Relaxed structures from a DFT study of SF6 adsorbed on Si(100)-(2×1), with one H on each dimer atom

They can include metastable forms and reference structures, such as a clean host or a free molecule. Learned potentials proposed many of the starting structures, and made any amorphous part.

A slab (F6H24SSi56), relaxed in r2SCAN+rVV10 with the first 32 atoms held:
87
Lattice="10.8715 0 0 0 10.8715 0 0 0 31" pbc="T T F"
H 0.806 0.806 5.006
H 6.239 0.804 5
H 1.912 1.912 5.006
H 7.35 1.914 5
H 3.524 3.524 5.006
H 8.957 3.522 5
H 4.63 4.63 5.006
H 10.068 4.632 5
H 0.804 6.239 5
H 6.242 6.242 5.006
H 7.348 7.348 5.006
H 1.914 7.35 5
H 3.522 8.957 5
H 8.959 8.959 5.006
H 4.632 10.068 5
H 10.066 10.066 5.006
Si 0 0 5.928
Si 5.436 0 5.928
Si 2.718 2.718 5.928
Si 8.154 2.718 5.928
Si 0 5.436 5.928
Si 5.436 5.436 5.928
Si 2.718 8.154 5.928
Si 8.154 8.154 5.928
Si 4.077 1.359 7.287
Si 9.513 1.359 7.287
Si 1.359 4.077 7.287
Si 6.795 4.077 7.287
Si 4.077 6.795 7.287
Si 9.513 6.795 7.287
Si 1.359 9.513 7.287
Si 6.795 9.513 7.287
Si 8.131 0.025 8.644
Si 5.46 2.695 8.644
Si 10.847 2.741 8.644
Si 8.177 5.412 8.644
Si 2.696 5.459 8.643
Si 0.024 8.132 8.644
Si 5.413 8.176 8.643
Si 2.74 10.849 8.644
Si 1.357 1.359 9.917
Si 4.079 4.078 9.917
Si 6.794 6.793 9.917
Si 9.513 9.515 9.917
Si 6.797 1.362 10.086
Si 9.511 4.075 10.086
Si 1.359 6.795 10.083
Si 4.077 9.513 10.083
Si 10.869 0.003 11.237
Si 2.718 2.718 11.228
Si 5.438 5.434 11.237
Si 8.154 8.154 11.227
Si 5.437 0.002 11.482
Si 8.154 2.718 11.494
Si -0.001 5.435 11.482
Si 2.718 8.154 11.483
Si 9.589 1.283 12.738
Si 4 1.437 12.719
Si 1.436 4 12.719
Si 6.718 4.154 12.737
Si 4.153 6.719 12.724
Si 9.435 6.872 12.719
Si 6.872 9.436 12.719
Si 1.283 9.589 12.724
Si 2.215 0.506 13.941
Si 0.517 2.211 13.944
Si 4.919 3.226 13.944
Si 3.22 4.931 13.941
Si 7.646 5.953 13.944
Si 5.941 7.652 13.941
Si 10.366 8.657 13.941
Si 8.661 10.355 13.944
H 2.596 0.13 15.335
H 0.166 2.598 15.34
H 5.27 2.839 15.341
H 2.84 5.307 15.335
H 8.033 5.603 15.34
H 5.566 8.033 15.335
H 10.741 8.276 15.335
H 8.273 10.706 15.34
F 8.155 2.718 15.744
F 7.04 1.609 17.32
F 9.265 1.599 17.319
S 8.158 2.716 17.323
F 7.05 3.834 17.325
F 9.275 3.824 17.32
F 8.16 2.714 18.896

A slab (F6H24SSi56), relaxed in r2SCAN+rVV10 with the first 32 atoms held:
87
Lattice="10.8715 0 0 0 10.8715 0 0 0 31" pbc="T T F"
H 0.806 0.806 5.006
H 6.239 0.804 5
H 1.912 1.912 5.006
H 7.35 1.914 5
H 3.524 3.524 5.006
H 8.957 3.522 5
H 4.63 4.63 5.006
H 10.068 4.632 5
H 0.804 6.239 5
H 6.242 6.242 5.006
H 7.348 7.348 5.006
H 1.914 7.35 5
H 3.522 8.957 5
H 8.959 8.959 5.006
H 4.632 10.068 5
H 10.066 10.066 5.006
Si 0 0 5.928
Si 5.436 0 5.928
Si 2.718 2.718 5.928
Si 8.154 2.718 5.928
Si 0 5.436 5.928
Si 5.436 5.436 5.928
Si 2.718 8.154 5.928
Si 8.154 8.154 5.928
Si 4.077 1.359 7.287
Si 9.513 1.359 7.287
Si 1.359 4.077 7.287
Si 6.795 4.077 7.287
Si 4.077 6.795 7.287
Si 9.513 6.795 7.287
Si 1.359 9.513 7.287
Si 6.795 9.513 7.287
Si 8.13 0.025 8.643
Si 5.459 2.696 8.644
Si 10.848 2.742 8.644
Si 8.176 5.413 8.644
Si 2.696 5.459 8.644
Si 0.025 8.13 8.643
Si 5.413 8.177 8.644
Si 2.741 10.848 8.643
Si 1.358 1.359 9.916
Si 4.078 4.078 9.919
Si 6.794 6.794 9.919
Si 9.514 9.514 9.915
Si 6.795 1.361 10.085
Si 9.511 4.077 10.085
Si 1.361 6.795 10.085
Si 4.077 9.512 10.085
Si 0 0 11.233
Si 2.717 2.717 11.229
Si 5.436 5.436 11.239
Si 8.156 8.155 11.228
Si 5.436 0.001 11.482
Si 8.152 2.72 11.489
Si 0 5.436 11.483
Si 2.719 8.153 11.488
Si 9.59 1.282 12.726
Si 3.999 1.436 12.721
Si 1.435 3.999 12.721
Si 6.718 4.155 12.735
Si 4.154 6.718 12.734
Si 9.437 6.873 12.721
Si 6.874 9.437 12.718
Si 1.282 9.59 12.726
Si 2.211 0.508 13.943
Si 0.508 2.211 13.943
Si 4.924 3.221 13.947
Si 3.22 4.925 13.946
Si 7.651 5.949 13.947
Si 5.948 7.654 13.943
Si 10.364 8.661 13.943
Si 8.66 10.364 13.943
H 2.591 0.131 15.337
H 0.132 2.591 15.337
H 5.297 2.827 15.338
H 2.823 5.297 15.336
H 8.046 5.577 15.338
H 5.575 8.057 15.33
H 10.74 8.281 15.337
H 8.279 10.739 15.337
F 5.465 5.401 16.616
F 4.12 6.915 17.542
F 6.303 6.957 17.969
S 5.167 5.877 18.091
F 4.031 4.794 18.206
F 6.214 4.836 18.634
F 4.87 6.35 19.561

A slab (F6H24SSi56), relaxed in r2SCAN+rVV10 with the first 32 atoms held:
87
Lattice="10.8715 0 0 0 10.8715 0 0 0 31" pbc="T T F"
H 0.806 0.806 5.006
H 6.239 0.804 5
H 1.912 1.912 5.006
H 7.35 1.914 5
H 3.524 3.524 5.006
H 8.957 3.522 5
H 4.63 4.63 5.006
H 10.068 4.632 5
H 0.804 6.239 5
H 6.242 6.242 5.006
H 7.348 7.348 5.006
H 1.914 7.35 5
H 3.522 8.957 5
H 8.959 8.959 5.006
H 4.632 10.068 5
H 10.066 10.066 5.006
Si 0 0 5.928
Si 5.436 0 5.928
Si 2.718 2.718 5.928
Si 8.154 2.718 5.928
Si 0 5.436 5.928
Si 5.436 5.436 5.928
Si 2.718 8.154 5.928
Si 8.154 8.154 5.928
Si 4.077 1.359 7.287
Si 9.513 1.359 7.287
Si 1.359 4.077 7.287
Si 6.795 4.077 7.287
Si 4.077 6.795 7.287
Si 9.513 6.795 7.287
Si 1.359 9.513 7.287
Si 6.795 9.513 7.287
Si 8.129 0.024 8.643
Si 5.458 2.695 8.644
Si 10.849 2.742 8.644
Si 8.178 5.413 8.643
Si 2.695 5.458 8.644
Si 0.024 8.13 8.643
Si 5.412 8.178 8.643
Si 2.741 10.85 8.644
Si 1.36 1.361 9.919
Si 4.076 4.076 9.919
Si 6.796 6.796 9.915
Si 9.512 9.512 9.915
Si 6.793 1.359 10.085
Si 9.514 4.077 10.085
Si 1.359 6.793 10.085
Si 4.077 9.514 10.085
Si 10.87 -0.001 11.228
Si 2.718 2.718 11.24
Si 5.437 5.438 11.228
Si 8.154 8.154 11.232
Si 5.434 0.002 11.489
Si 8.154 2.718 11.483
Si 0.002 5.435 11.489
Si 2.718 8.154 11.483
Si 9.589 1.281 12.72
Si 4 1.437 12.735
Si 1.436 4 12.735
Si 6.719 4.156 12.72
Si 4.155 6.719 12.72
Si 9.436 6.872 12.726
Si 6.872 9.436 12.726
Si 1.28 9.589 12.72
Si 2.206 0.502 13.946
Si 0.501 2.206 13.946
Si 4.934 3.231 13.945
Si 3.23 4.935 13.946
Si 7.646 5.943 13.943
Si 5.943 7.646 13.943
Si 10.365 8.662 13.943
Si 8.662 10.365 13.943
H 2.578 0.103 15.335
H 0.104 2.578 15.336
H 5.334 2.86 15.334
H 2.859 5.333 15.336
H 8.022 5.563 15.337
H 5.562 8.023 15.337
H 10.745 8.286 15.337
H 8.285 10.746 15.337
F 2.672 2.765 16.576
F 4.095 1.38 17.584
F 1.927 1.3 18.077
S 3.027 2.425 18.076
F 4.125 3.552 18.067
F 1.957 3.471 18.561
F 3.379 2.087 19.57

A slab (F6H24SSi56), relaxed in r2SCAN+rVV10 with the first 32 atoms held:
87
Lattice="10.8715 0 0 0 10.8715 0 0 0 31" pbc="T T F"
H 0.806 0.806 5.006
H 6.239 0.804 5
H 1.912 1.912 5.006
H 7.35 1.914 5
H 3.524 3.524 5.006
H 8.957 3.522 5
H 4.63 4.63 5.006
H 10.068 4.632 5
H 0.804 6.239 5
H 6.242 6.242 5.006
H 7.348 7.348 5.006
H 1.914 7.35 5
H 3.522 8.957 5
H 8.959 8.959 5.006
H 4.632 10.068 5
H 10.066 10.066 5.006
Si 0 0 5.928
Si 5.436 0 5.928
Si 2.718 2.718 5.928
Si 8.154 2.718 5.928
Si 0 5.436 5.928
Si 5.436 5.436 5.928
Si 2.718 8.154 5.928
Si 8.154 8.154 5.928
Si 4.077 1.359 7.287
Si 9.513 1.359 7.287
Si 1.359 4.077 7.287
Si 6.795 4.077 7.287
Si 4.077 6.795 7.287
Si 9.513 6.795 7.287
Si 1.359 9.513 7.287
Si 6.795 9.513 7.287
Si 8.128 0.025 8.646
Si 5.457 2.695 8.641
Si 10.857 2.723 8.644
Si 8.17 5.434 8.642
Si 2.694 5.459 8.643
Si 0.025 8.128 8.646
Si 5.433 8.169 8.644
Si 2.724 10.855 8.643
Si 4.075 4.076 9.915
Si 9.51 9.509 9.918
Si 1.335 1.332 9.96
Si 9.515 4.083 10.037
Si 6.823 6.821 9.963
Si 4.08 9.512 10.04
Si 6.79 1.361 10.083
Si 1.361 6.793 10.087
Si 2.713 2.713 11.233
Si 5.438 5.44 11.228
Si 8.196 8.193 11.307
Si 10.831 10.829 11.294
Si 8.157 2.758 11.441
Si 10.862 5.409 11.46
Si 2.751 8.162 11.452
Si 5.406 10.864 11.457
Si 9.569 1.341 12.711
Si 3.996 1.433 12.721
Si 1.435 3.998 12.721
Si 6.72 4.161 12.713
Si 4.16 6.72 12.717
Si 6.823 9.452 12.741
Si 1.327 9.568 12.732
Si 9.453 6.825 12.751
Si 4.931 3.226 13.928
Si 3.233 4.925 13.93
Si 8.011 0.164 14.005
Si 2.213 0.51 13.958
Si 0.506 2.217 13.954
Si 7.639 5.928 13.972
Si 5.932 7.639 13.971
Si 0.202 7.959 14.023
H 1.228 6.93 14.363
H 7.016 1.145 14.526
H 0.13 2.597 15.347
H 5.299 2.862 15.327
H 2.873 5.286 15.331
F 8.716 10.408 15.314
H 2.595 0.143 15.352
H 8.004 5.504 15.351
H 5.515 8.009 15.351
F 10.562 8.513 15.439
F 7.949 7.794 16.769
F 7.026 9.717 17.447
S 8.421 9.075 17.752
F 8.68 10.325 18.819
F 8.05 8.178 18.979

A slab (F6H24SSi56), relaxed in r2SCAN+rVV10 with the first 32 atoms held:
87
Lattice="10.8715 0 0 0 10.8715 0 0 0 31" pbc="T T F"
H 0.806 0.806 5.006
H 6.239 0.804 5
H 1.912 1.912 5.006
H 7.35 1.914 5
H 3.524 3.524 5.006
H 8.957 3.522 5
H 4.63 4.63 5.006
H 10.068 4.632 5
H 0.804 6.239 5
H 6.242 6.242 5.006
H 7.348 7.348 5.006
H 1.914 7.35 5
H 3.522 8.957 5
H 8.959 8.959 5.006
H 4.632 10.068 5
H 10.066 10.066 5.006
Si 0 0 5.928
Si 5.436 0 5.928
Si 2.718 2.718 5.928
Si 8.154 2.718 5.928
Si 0 5.436 5.928
Si 5.436 5.436 5.928
Si 2.718 8.154 5.928
Si 8.154 8.154 5.928
Si 4.077 1.359 7.287
Si 9.513 1.359 7.287
Si 1.359 4.077 7.287
Si 6.795 4.077 7.287
Si 4.077 6.795 7.287
Si 9.513 6.795 7.287
Si 1.359 9.513 7.287
Si 6.795 9.513 7.287
Si 8.132 0.022 8.643
Si 5.461 2.691 8.645
Si 10.867 2.736 8.645
Si 8.163 5.42 8.64
Si 2.691 5.462 8.645
Si 0.022 8.13 8.644
Si 5.419 8.159 8.644
Si 2.733 10.868 8.643
Si 4.073 4.076 9.914
Si 9.512 9.512 9.919
Si 1.384 1.386 9.963
Si 9.514 4.081 10.043
Si 6.779 6.772 9.954
Si 4.072 9.512 10.04
Si 6.799 1.357 10.084
Si 1.355 6.794 10.088
Si 0.005 0.004 11.233
Si 8.151 8.149 11.239
Si 2.758 2.76 11.303
Si 5.413 5.385 11.278
Si 5.422 10.844 11.448
Si 8.186 2.73 11.451
Si 10.835 5.435 11.464
Si 2.72 8.183 11.454
Si 9.592 1.289 12.714
Si 4.03 1.394 12.732
Si 1.369 4.007 12.742
Si 6.761 4.122 12.73
Si 4.169 6.768 12.701
Si 9.429 6.874 12.741
Si 6.862 9.441 12.713
Si 1.277 9.589 12.724
Si 2.217 0.494 13.947
Si 10.341 8.685 13.94
Si 8.646 10.38 13.924
Si 0.501 2.187 13.969
Si 2.613 5.569 13.97
Si 7.643 5.938 13.956
Si 5.955 7.657 13.952
Si 5.527 2.627 14.057
F 1.605 6.726 14.458
H 6.503 1.654 14.63
H 4.854 3.302 15.195
H 2.586 0.111 15.342
H 5.559 8.034 15.34
H 8.277 10.75 15.321
H 0.119 2.528 15.367
F 3.153 4.993 15.362
H 7.99 5.567 15.355
H 10.672 8.369 15.361
F 10.688 5.123 15.886
S 0.329 6.089 17.17
F 9.695 6.433 17.41
F 0.466 4.776 18.004
F 0.677 6.935 18.552

A slab (F6H24SSi56), relaxed in r2SCAN+rVV10 with the first 32 atoms held:
87
Lattice="10.8715 0 0 0 10.8715 0 0 0 31" pbc="T T F"
H 0.806 0.806 5.006
H 6.239 0.804 5
H 1.912 1.912 5.006
H 7.35 1.914 5
H 3.524 3.524 5.006
H 8.957 3.522 5
H 4.63 4.63 5.006
H 10.068 4.632 5
H 0.804 6.239 5
H 6.242 6.242 5.006
H 7.348 7.348 5.006
H 1.914 7.35 5
H 3.522 8.957 5
H 8.959 8.959 5.006
H 4.632 10.068 5
H 10.066 10.066 5.006
Si 0 0 5.928
Si 5.436 0 5.928
Si 2.718 2.718 5.928
Si 8.154 2.718 5.928
Si 0 5.436 5.928
Si 5.436 5.436 5.928
Si 2.718 8.154 5.928
Si 8.154 8.154 5.928
Si 4.077 1.359 7.287
Si 9.513 1.359 7.287
Si 1.359 4.077 7.287
Si 6.795 4.077 7.287
Si 4.077 6.795 7.287
Si 9.513 6.795 7.287
Si 1.359 9.513 7.287
Si 6.795 9.513 7.287
Si 8.131 0.023 8.644
Si 5.461 2.692 8.645
Si 10.869 2.734 8.647
Si 8.164 5.418 8.642
Si 2.689 5.462 8.644
Si 0.02 8.132 8.642
Si 5.422 8.156 8.644
Si 2.733 10.869 8.642
Si 4.071 4.076 9.913
Si 9.511 9.511 9.92
Si 1.387 1.384 9.965
Si 9.515 4.079 10.045
Si 6.78 6.768 9.958
Si 4.077 9.516 10.034
Si 6.799 1.361 10.086
Si 1.348 6.794 10.084
Si 0.004 0.003 11.234
Si 8.154 8.145 11.242
Si 2.762 2.758 11.305
Si 5.407 5.385 11.281
Si 2.711 8.193 11.437
Si 5.424 10.845 11.446
Si 8.182 2.736 11.457
Si 10.831 5.437 11.467
Si 9.589 1.286 12.717
Si 4.035 1.393 12.738
Si 1.374 4.014 12.738
Si 6.752 4.125 12.743
Si 4.157 6.793 12.679
Si 6.869 9.445 12.711
Si 1.276 9.585 12.724
Si 9.424 6.868 12.751
Si 2.222 0.487 13.946
Si 5.941 7.668 13.941
Si 8.663 10.365 13.929
Si 0.51 2.183 13.955
Si 2.693 5.515 13.965
Si 7.623 5.948 13.963
Si 10.358 8.664 13.952
Si 5.606 2.544 14.055
H 6.637 1.519 14.396
F 1.722 6.553 14.724
F 3.437 4.792 15.184
H 2.582 0.111 15.345
H 5.078 3.062 15.338
H 5.537 8.046 15.327
H 8.295 10.732 15.327
H 0.131 2.515 15.36
H 7.933 5.594 15.373
H 10.705 8.339 15.361
F 10.333 5.192 15.862
S 0.708 4.871 16.948
F 0.532 6.331 17.467
F 10.522 4.12 17.821
F 1.801 4.63 18.168
